Relaxed structures: Pm-3m TmMg(110) on I4/mmm La2BiO2(101)

6 cells of TmMg(110) on 4 of La2BiO2(101), with [001] along [1-1-1]; the film is strained by +2.7% and −1.9% in the plane and −0.7% along its normal. The learned potential PET-MAD placed the film on the substrate, for up to three pairs of terminations. DFT then relaxed up to 6 Å on each side of the interface, with the rest of the substrate held and the rest of the film rigid, and the same atoms of each slab alone.

The interface (12 Bi, 24 La, 30 Mg, 24 O and 30 Tm atoms), relaxed in r2SCAN+rVV10:
120
Lattice="2.0289 7.3502 0 -14.2023 7.3502 0 0 0 38.4" pbc="T T F"
O -10.146 6.862 7.474
O -6.088 6.862 7.474
O -2.03 6.862 7.474
O -12.174 14.212 7.474
La -12.175 7.891 7.892
La -8.117 7.891 7.892
La -4.06 7.891 7.892
La -0.002 7.891 7.892
La -6.088 5.131 9.155
La -2.03 5.131 9.155
La -12.175 12.481 9.155
La -8.117 12.481 9.155
O -8.118 6.286 9.432
O -4.06 6.286 9.432
O -0.002 6.286 9.432
O -10.147 13.636 9.432
Bi -4.06 2.416 10.001
Bi -0.002 2.416 10.001
Bi -10.147 9.767 10.001
Bi -6.089 9.767 10.001
O -10.145 5.722 11.374
O -6.087 5.722 11.374
O -2.029 5.722 11.374
O -12.174 13.072 11.374
La -12.175 6.881 11.804
La -8.117 6.881 11.804
La -4.059 6.881 11.804
La -0.001 6.881 11.804
La -6.076 3.837 12.883
La -2.028 3.861 12.888
La -8.125 11.213 12.948
La -12.166 11.246 12.966
O -8.134 5.019 13.307
O -4.045 5.033 13.291
O 0.022 5.06 13.331
O -10.158 12.395 13.378
Bi -6.257 8.412 14.22
Bi -1.889 8.44 14.159
Bi 0.257 1.075 14.305
Bi -10.523 8.426 14.395
O -6.029 4.338 15.211
O -2.01 4.364 15.226
O -8.163 11.689 15.325
O -12.193 11.765 15.428
La -0.041 5.593 15.643
La -8.055 5.456 15.666
La -4.042 5.481 15.658
La -10.122 12.848 15.753
La -2.061 2.469 16.627
La -4.039 9.824 16.641
La -7.97 9.866 16.809
La -12.303 9.997 16.938
O -6.014 10.95 17.098
O -4.01 3.576 17.258
O -0.206 3.871 17.449
O -10.173 10.835 17.667
Bi -9.842 7.165 17.906
Bi -1.984 7.256 17.888
Bi -5.888 7.221 18.157
Bi -12.017 14.584 18.274
Mg -4.013 3.375 19.34
Tm -0.903 4.501 19.336
Tm -10.221 10.402 19.726
Mg -3.411 6.509 20.221
Tm -11.516 6.817 20.244
Mg -8.158 7.914 20.182
Tm -0.173 7.982 20.158
Mg -7.343 11.706 20.161
Tm -5.139 9.242 20.286
Tm -6.328 5.277 20.364
Mg -13.367 9.34 20.363
Mg -12.342 12.701 20.443
Mg -0.709 5.948 22.62
Mg -1.555 2.499 22.672
Tm -3.786 4.707 22.662
Mg -10.789 8.598 22.738
Tm -7.767 9.786 22.712
Mg -9.846 12.166 22.685
Tm -8.812 6.097 22.825
Mg -5.723 7.3 22.801
Tm -2.67 8.52 22.791
Tm -13.881 7.31 22.906
Tm -12.8 10.959 22.879
Mg -6.822 3.594 22.962
Mg -4.223 3.011 25.402
Tm -1.179 4.236 25.402
Tm -6.251 5.461 25.402
Tm -11.324 6.686 25.402
Mg -3.208 6.686 25.402
Mg -8.28 7.911 25.402
Tm -0.165 7.911 25.402
Mg -13.353 9.136 25.402
Tm -5.237 9.136 25.402
Tm -10.309 10.361 25.402
Mg -7.266 11.586 25.402
Mg -12.338 12.811 25.402
Mg -1.68 2.398 28.047
Mg -6.752 3.623 28.047
Mg -0.665 6.073 28.047
Mg -5.738 7.298 28.047
Mg -10.81 8.523 28.047
Mg -9.795 12.198 28.047
Tm -3.713 4.847 28.116
Tm -8.785 6.072 28.116
Tm -13.857 7.297 28.116
Tm -2.698 8.522 28.116
Tm -7.771 9.747 28.116
Tm -12.843 10.972 28.116
Tm -1.179 4.237 30.652
Tm -6.252 5.462 30.652
Tm -11.324 6.687 30.652
Tm -0.165 7.912 30.652
Tm -5.237 9.137 30.652
Tm -10.309 10.362 30.652
Mg -4.221 3.013 30.774
Mg -3.207 6.688 30.774
Mg -8.279 7.913 30.774
Mg -13.351 9.138 30.774
Mg -7.264 11.588 30.774
Mg -12.337 12.813 30.774

The strained slab of Pm-3m TmMg(110) alone (30 Mg and 30 Tm atoms), relaxed in r2SCAN+rVV10:
60
Lattice="2.0289 7.3502 0 -14.2023 7.3502 0 0 0 24" pbc="T T F"
Mg -4.239 2.965 6.641
Mg -3.208 6.667 6.642
Mg -8.296 7.866 6.64
Mg -13.354 9.116 6.642
Mg -7.267 11.566 6.642
Mg -12.354 12.767 6.641
Tm -1.198 4.2 6.905
Tm -6.25 5.432 6.905
Tm -11.342 6.651 6.905
Tm -0.163 7.883 6.905
Tm -5.256 9.1 6.905
Tm -10.308 10.332 6.905
Tm -3.724 4.816 9.272
Tm -8.796 6.043 9.28
Tm -13.868 7.266 9.273
Tm -2.709 8.492 9.28
Tm -7.782 9.715 9.273
Tm -12.854 10.942 9.28
Mg -6.768 3.592 9.445
Mg -0.681 6.041 9.445
Mg -10.825 8.492 9.445
Mg -1.694 2.366 9.451
Mg -5.752 7.266 9.451
Mg -9.81 12.166 9.451
Mg -4.232 2.979 12.005
Tm -1.189 4.204 12.005
Tm -6.261 5.429 12.005
Tm -11.334 6.654 12.005
Mg -3.218 6.654 12.005
Mg -8.29 7.879 12.005
Tm -0.175 7.879 12.005
Mg -13.362 9.104 12.005
Tm -5.247 9.104 12.005
Tm -10.319 10.329 12.005
Mg -7.276 11.554 12.005
Mg -12.348 12.779 12.005
Mg -1.69 2.366 14.649
Mg -6.762 3.591 14.649
Mg -0.675 6.041 14.649
Mg -5.747 7.266 14.649
Mg -10.819 8.492 14.649
Mg -9.805 12.167 14.649
Tm -3.723 4.815 14.719
Tm -8.795 6.04 14.719
Tm -13.867 7.265 14.719
Tm -2.708 8.49 14.719
Tm -7.78 9.715 14.719
Tm -12.852 10.94 14.719
Tm -1.189 4.205 17.254
Tm -6.261 5.431 17.254
Tm -11.334 6.656 17.254
Tm -0.175 7.88 17.254
Tm -5.247 9.106 17.254
Tm -10.319 10.331 17.254
Mg -4.231 2.982 17.376
Mg -3.216 6.657 17.376
Mg -8.289 7.882 17.376
Mg -13.361 9.107 17.376
Mg -7.274 11.557 17.376
Mg -12.346 12.782 17.376

The interface (12 Bi, 24 La, 30 Mg, 24 O and 30 Tm atoms), relaxed in r2SCAN+rVV10:
120
Lattice="2.0289 7.3502 0 -14.2023 7.3502 0 0 0 36" pbc="T T F"
Bi -4.062 3.016 6.559
Bi -0.004 3.016 6.559
Bi -10.148 10.366 6.559
Bi -6.09 10.366 6.559
O -10.143 6.595 6.678
O -6.085 6.595 6.678
O -2.028 6.595 6.678
O -12.172 13.945 6.678
La -12.172 7.62 6.86
La -8.114 7.62 6.86
La -4.057 7.62 6.86
La 0.001 7.62 6.86
La -6.087 5.018 8.357
La -2.029 5.018 8.357
La -12.173 12.368 8.357
La -8.116 12.368 8.357
O -8.115 6.211 8.714
O -4.057 6.211 8.714
O 0.001 6.211 8.714
O -10.144 13.561 8.714
Bi -4.057 2.225 9.468
Bi 0.001 2.225 9.468
Bi -10.143 9.575 9.468
Bi -6.086 9.575 9.468
O -10.143 5.646 10.697
O -6.085 5.646 10.697
O -2.027 5.645 10.697
O -12.172 12.996 10.697
La -12.173 6.804 10.97
La -8.116 6.804 10.97
La -4.058 6.804 10.97
La 0 6.804 10.97
La -6.083 3.86 12.173
La -2.028 3.866 12.192
La -12.17 11.197 12.154
La -8.115 11.212 12.193
O -8.137 4.994 12.642
O -4.047 5.007 12.604
O 0.019 4.967 12.643
O -10.143 12.374 12.617
Bi -10.09 8.365 13.533
Bi -6.08 8.362 13.506
Bi -2.002 8.355 13.535
Bi -0.115 0.929 13.579
O -6.076 4.449 14.522
O -2.027 4.449 14.589
O -12.102 11.695 14.564
O -8.187 11.799 14.666
La -4.054 5.645 14.848
La -10.171 13.046 14.791
La 0.032 5.487 14.94
La -8.091 5.563 14.898
La -12.281 9.702 15.692
La -4.016 9.879 15.811
La -2.129 2.573 15.922
La -7.93 9.853 15.878
O -0.002 3.458 16.471
O -4.142 3.851 16.518
O -6.004 10.964 16.453
O -8.752 11.179 17.87
Tm -4.424 4.443 18.511
Mg -6.784 6.945 18.511
Mg -5.648 10.766 18.502
Mg -10.802 11.719 18.492
Tm 0.252 3.444 18.58
Mg -1.534 6.077 18.634
Tm -9.987 5.598 18.758
Tm 1.556 6.947 18.78
Mg -11.78 8.237 18.774
Tm -3.784 8.157 19.035
Mg -2.671 1.837 19.121
Tm -8.806 9.457 19.126
Tm -7.3 5.132 21.234
Tm -2.138 3.99 21.334
Tm -6.226 8.839 21.325
Mg -0.221 1.454 21.38
Mg -5.13 2.769 21.415
Mg 0.851 5.167 21.397
Mg -4.309 6.268 21.444
Tm -11.364 10.058 21.398
Tm -10.338 13.668 21.365
Mg -9.364 7.517 21.488
Tm -1.266 7.509 21.537
Mg -8.266 11.297 21.563
Mg -2.719 2.07 24.041
Tm 0.324 3.295 24.041
Tm -4.748 4.52 24.041
Tm -9.82 5.745 24.041
Mg -1.704 5.745 24.041
Mg -6.777 6.97 24.041
Tm 1.339 6.97 24.041
Mg -11.849 8.195 24.041
Tm -3.733 8.195 24.041
Tm -8.806 9.42 24.041
Mg -5.762 10.645 24.041
Mg -10.835 11.87 24.041
Mg -0.176 1.458 26.685
Mg 0.838 5.133 26.685
Mg -4.234 6.358 26.685
Mg -9.306 7.583 26.685
Mg -3.219 10.033 26.685
Mg -8.292 11.258 26.685
Tm -2.209 3.906 26.754
Tm -7.281 5.132 26.754
Tm -1.195 7.582 26.754
Tm -6.267 8.807 26.754
Tm -11.339 10.032 26.754
Tm -10.325 13.707 26.754
Tm 0.324 3.297 29.29
Tm -4.748 4.522 29.29
Tm -9.82 5.747 29.29
Tm 1.339 6.972 29.29
Tm -3.733 8.197 29.29
Tm -8.806 9.422 29.29
Mg -2.717 2.073 29.412
Mg -1.703 5.748 29.412
Mg -6.775 6.973 29.412
Mg -11.847 8.198 29.412
Mg -5.761 10.648 29.412
Mg -10.833 11.873 29.412
